Relaxed point defects in Ca2Bi10O17 (P1)

Each is one defect in a periodic cell, named by the atoms that it adds and removes. Nearby atoms may have rearranged, and its site needn't be the most stable one. Unless it was free, the lattice is the bulk crystal's, which may come from another functional.

One interstitial F atom (Bi30Ca6FO51, charge -1), loosely relaxed in r2SCAN+rVV10:
88
Lattice="9.9387 -5.7323 0.0359 2.6746 6.1172 9.3609 0.6345 -8.1273 9.5864" pbc="T T T"
O 7.098 -4.313 0.685
O 1.791 -1.251 0.899
O 9.796 -5.028 2.155
Bi 7.647 -4.305 2.752
Bi 1.606 -0.993 3.008
Bi 3.691 -4.195 3.082
O 5.884 -3.021 3.283
Bi 5.448 -0.996 3.271
O 3.52 -1.625 3.845
F 9.423 -4.276 4.82
O 8.918 -8.012 6.032
Bi 8.083 -2.39 5.984
O 6.21 -1.264 6.043
Bi 5.588 -6.011 6.143
Bi 0.819 -3.361 6.126
Bi 2.846 0.581 6.096
O 8.578 -0.147 6.171
O 1.294 -1.149 6.25
O 3.897 2.619 6.438
O 6.495 -3.953 6.524
Bi 4.608 -2.572 6.638
Bi 6.799 0.951 6.613
Bi 2.049 3.947 6.624
Bi 7.297 -9.278 6.717
Bi 2.233 -6.705 6.759
Bi 9.457 -5.752 6.834
O 3.913 -5.244 7.237
O 11.208 -4.331 7.297
O 6.694 -7.053 7.54
O 3.917 -0.52 7.48
O 8.613 -2.607 8.042
O 1.299 -3.561 8.171
O 5.102 -2.759 8.634
O 6.585 0.719 8.646
O 2.51 3.799 8.63
O 7.773 -9.412 8.721
O 2.06 -7.023 8.771
O 9.403 -6.052 8.916
Bi 7.175 -3.71 9.247
Bi 4.653 2.883 9.373
Ca 6.141 -10.898 9.467
Ca 3.579 -4.287 9.48
Ca 12.255 0.205 9.455
Bi 9.848 -10.424 9.554
Ca 10.855 -3.395 9.57
Ca 4.869 -0.677 9.615
Ca 7.566 -7.315 9.692
Bi 11.326 -6.937 9.749
Bi 8.626 -0.161 9.681
Bi 4.023 -7.834 9.828
O 2.701 0.768 10.133
O 5.307 -5.779 10.267
O 6.95 -1.825 10.344
O 9.681 -8.449 10.42
O 1.772 -4.817 10.621
O 8.898 -3.844 10.626
O 10.461 -1.122 10.559
O 6.497 2.758 10.593
O 3.284 -2.205 10.708
O 5.874 -8.848 10.765
O 7.998 0.27 11.748
O 10.74 -6.434 11.833
O 5.127 0.15 11.803
O 3.4 -7.323 11.875
O 7.813 -6.501 11.885
O 9.348 -10.583 12.092
O 11.177 -3.454 12.081
O 4.14 2.765 12.099
Bi 2.982 0.931 12.204
Bi 5.609 -5.778 12.351
Bi 9.55 -8.2 12.528
Bi 1.66 -5.68 12.493
Bi 8.967 -4.689 12.473
O 3.876 -4.473 12.548
Bi 6.918 -1.578 12.461
O 6.765 -3.956 12.605
Bi 10.779 -1.494 12.615
Bi 3.426 -2.472 12.775
O 8.89 -2.164 13.24
O 11.451 -8.897 13.365
Bi 10.82 -6.637 15.576
Bi 6.169 -3.909 15.606
O 4.323 -2.841 15.625
O 6.685 -1.694 15.638
O 11.769 -4.53 15.837
O 9.173 -5.717 16.615
O 11.894 -7.713 16.983
O 6.675 -4.073 17.686

One interstitial F atom (Bi30Ca6FO51, charge +1), relaxed in r2SCAN+rVV10:
88
Lattice="9.9387 -5.7323 0.0359 2.6746 6.1172 9.3609 0.6345 -8.1273 9.5864" pbc="T T T"
O 7.396 -4.398 0.717
O 1.821 -1.133 0.965
O 9.751 -5.092 2.466
O 5.841 -2.981 2.646
Bi 7.523 -4.35 2.807
Bi 3.753 -4.172 2.997
Bi 5.414 -0.913 3.03
Bi 1.677 -1.106 3.114
O 3.611 -1.764 3.767
O 6.366 -1.363 5.911
Bi 8.206 -2.439 6.046
Bi 2.994 0.761 6.043
O 8.966 -8.046 6.131
Bi 0.88 -3.365 6.119
O 1.418 -1.173 6.12
O 8.68 -0.238 6.108
Bi 5.555 -6.096 6.162
O 6.525 -3.995 6.541
Bi 4.678 -2.542 6.56
Bi 6.855 0.841 6.615
Bi 9.617 -5.783 6.71
O 3.875 2.703 6.736
Bi 1.971 4.079 6.706
Bi 7.333 -9.357 6.761
O 3.857 -5.234 7.118
O 11.228 -4.329 7.263
O 4.156 -0.392 7.321
O 6.528 -7.241 7.597
O 8.626 -2.515 8.149
O 1.338 -3.525 8.208
O 5.041 -2.73 8.597
O 7.838 -9.525 8.749
O 1.976 -6.931 8.721
O 9.409 -6.185 8.714
O 6.724 0.523 8.652
O 2.412 3.926 8.728
Bi 7.066 -3.725 9.176
Bi 4.5 3.009 9.218
Ca 3.387 -4.291 9.318
Bi 9.856 -10.467 9.402
Ca 6.213 -11.053 9.635
Ca 7.615 -7.401 9.62
Ca 10.778 -3.424 9.563
Ca 4.871 -0.638 9.578
Bi 8.637 -0.347 9.613
Ca 12.193 0.327 9.615
Bi 4.05 -7.914 9.672
Bi 11.293 -6.984 9.811
O 5.228 -5.537 10.034
O 2.652 0.761 10.157
O 6.973 -1.838 10.336
O 5.865 -8.892 10.497
O 9.649 -8.56 10.499
O 6.305 2.692 10.485
O 8.821 -4.073 10.565
O 3.246 -2.3 10.715
O 10.46 -1.265 10.656
O 1.718 -4.956 10.754
O 8.023 0.258 11.711
O 7.399 -6.556 11.822
O 10.629 -6.451 11.837
O 5.097 0.155 11.808
O 4.108 -7.351 11.945
Bi 5.489 -5.677 12.072
O 11.028 -3.623 12.233
Bi 2.947 0.881 12.235
Bi 6.874 -1.517 12.442
O 3.949 2.841 12.389
Bi 8.868 -4.684 12.488
Bi 9.559 -8.265 12.612
O 6.587 -3.949 12.586
Bi 11.453 -11.382 12.697
O 9.353 -10.615 12.651
Bi 10.741 -1.613 12.688
O 3.843 -4.619 12.843
Bi 3.467 -2.536 12.778
O 8.805 -2.321 13.174
O 11.468 -8.931 13.35
F 5.746 -6.509 14.07
Bi 6.108 -3.921 15.55
O 4.259 -2.841 15.546
O 6.616 -1.692 15.536
Bi 10.867 -6.618 15.607
O 11.874 -4.589 15.972
Bi 4.837 -0.591 16.052
O 9.228 -5.776 16.673
O 11.903 -7.701 17.043
O 6.566 -3.901 17.669

One interstitial F atom (Bi30Ca6FO51, atomic moments summing to 0.9 μB), loosely relaxed in r2SCAN+rVV10:
88
Lattice="9.9387 -5.7323 0.0359 2.6746 6.1172 9.3609 0.6345 -8.1273 9.5864" pbc="T T T"
O 7.414 -4.374 0.692
O 1.724 -1.221 0.891
O 9.793 -5.102 2.422
O 5.844 -3.036 2.616
Bi 7.559 -4.356 2.781
Bi 3.684 -4.152 2.997
Bi 1.706 -0.984 3.014
Bi 5.572 -1.012 3.13
O 3.667 -1.652 3.76
O 6.354 -1.374 5.9
Bi 8.199 -2.446 6.036
Bi 2.965 0.714 6.021
O 8.958 -8.052 6.112
Bi 5.556 -6.081 6.136
Bi 0.881 -3.362 6.117
O 8.661 -0.245 6.149
O 1.406 -1.196 6.265
O 6.508 -3.998 6.508
Bi 4.666 -2.554 6.568
Bi 6.84 0.858 6.639
O 3.838 2.681 6.625
Bi 9.598 -5.771 6.742
Bi 1.964 4.038 6.662
Bi 7.313 -9.335 6.764
O 3.853 -5.229 7.111
O 11.205 -4.309 7.263
O 4.169 -0.384 7.31
O 6.594 -7.19 7.552
O 8.582 -2.547 8.144
O 1.335 -3.553 8.201
O 5.044 -2.744 8.6
O 1.962 -6.867 8.749
O 9.39 -6.163 8.749
O 6.694 0.522 8.672
O 2.401 3.889 8.674
O 7.784 -9.49 8.77
Bi 7.101 -3.717 9.235
Bi 4.516 2.955 9.202
Ca 3.39 -4.292 9.322
Bi 9.844 -10.464 9.418
Ca 7.576 -7.374 9.644
Ca 10.833 -3.416 9.587
Ca 4.862 -0.658 9.587
Bi 8.639 -0.306 9.628
Ca 12.18 0.286 9.577
Ca 6.192 -10.983 9.664
Bi 3.977 -7.825 9.73
Bi 11.294 -6.982 9.821
O 5.136 -5.703 10.027
O 2.684 0.723 10.147
O 6.987 -1.825 10.336
O 9.629 -8.546 10.493
O 6.303 2.719 10.476
O 8.875 -4.005 10.562
O 10.478 -1.219 10.645
O 5.809 -8.751 10.658
O 1.696 -4.86 10.749
O 3.257 -2.29 10.724
O 8.042 0.267 11.69
O 3.496 -7.276 11.838
O 7.614 -6.522 11.844
O 10.626 -6.433 11.828
O 5.128 0.134 11.799
Bi 5.518 -5.727 12.115
O 11.113 -3.581 12.149
Bi 2.986 0.883 12.232
O 4.074 2.757 12.349
Bi 8.898 -4.699 12.466
O 6.654 -3.908 12.47
Bi 6.928 -1.529 12.455
Bi 9.572 -8.262 12.611
Bi 1.606 -5.671 12.617
O 9.345 -10.625 12.657
Bi 10.807 -1.597 12.672
Bi 3.482 -2.498 12.796
O 3.854 -4.563 12.889
O 8.876 -2.244 13.222
O 11.49 -8.879 13.38
F 5.673 -6.95 14.125
Bi 6.097 -3.936 15.543
Bi 10.842 -6.61 15.621
O 4.268 -2.836 15.607
O 6.623 -1.71 15.598
O 11.852 -4.577 15.997
Bi 4.837 -0.592 16.065
O 9.217 -5.781 16.715
O 11.907 -7.702 17.018
O 6.598 -4.036 17.615
